Relaxed point defects in YTa2N4 (Cmcm)

Each is one defect in a periodic cell, named by the atoms that it adds and removes. Nearby atoms may have rearranged, and its site needn't be the most stable one. Unless it was free, the lattice is the bulk crystal's, which may come from another functional.

Cr in place of one N atom (CrN39Ta20Y10), relaxed in r2SCAN:
70
Lattice="-7.7877 -5.0818 0 7.7877 -5.0818 0 0 0 10.3232" pbc="T T T"
N 0 -10.13 0.098
Ta 0 -6.431 0.586
Ta -3.086 -6.387 0.724
Ta 3.086 -6.387 0.724
Ta -1.567 -1.279 0.677
Ta 1.567 -1.279 0.677
N -3.136 -2.689 1.145
N 0 -2.712 1.13
N 3.136 -2.689 1.145
N -1.584 -7.791 1.193
N 1.584 -7.791 1.193
Y -1.569 -3.867 2.54
Y 1.569 -3.867 2.54
Y 0 -9.017 2.569
N -6.2 -5.664 2.555
N 6.2 -5.664 2.555
N -3.097 -5.629 2.578
N 0 -5.605 2.56
N 3.097 -5.629 2.578
Y -4.666 -3.898 2.571
Y 4.666 -3.898 2.571
N -1.503 -7.764 4.022
N 1.503 -7.764 4.022
N -3.122 -2.726 3.975
N 0 -2.725 3.975
N 3.122 -2.726 3.975
Ta 0 -6.311 4.314
Ta -1.544 -1.329 4.424
Ta 1.544 -1.329 4.424
Ta -3.133 -6.371 4.469
Ta 3.133 -6.371 4.469
N 0 -10.141 4.964
N -4.666 -5.102 5.148
N 4.666 -5.102 5.148
N -1.543 -5.1 5.178
N 1.543 -5.1 5.178
Ta -1.612 -8.852 5.732
Ta 1.612 -8.852 5.732
Ta -3.118 -3.76 5.842
Ta 0 -3.805 5.839
Ta 3.118 -3.76 5.842
N -3.124 -7.425 6.284
N 3.124 -7.425 6.284
N -1.564 -2.364 6.278
N 1.564 -2.364 6.278
Cr 0 -8.498 7.618
Y -4.706 -6.229 7.705
Y 4.706 -6.229 7.705
N -6.307 -4.588 7.696
N 6.307 -4.588 7.696
N -3.172 -4.448 7.724
N 0 -4.431 7.74
N 3.172 -4.448 7.724
Y 0 -1.349 7.73
Y -1.636 -6.128 7.774
Y 1.636 -6.128 7.774
N 0 -7.294 9.084
N -3.107 -7.425 9.157
N 3.107 -7.425 9.157
N -1.59 -2.357 9.169
N 1.59 -2.357 9.169
Ta -3.157 -3.718 9.612
Ta 3.157 -3.718 9.612
Ta -1.502 -8.804 9.653
Ta 1.502 -8.804 9.653
Ta 0 -3.8 9.673
N -4.662 -5.072 10.319
N -1.604 -5.053 10.316
N 1.604 -5.053 10.316
N 4.662 -5.072 10.319
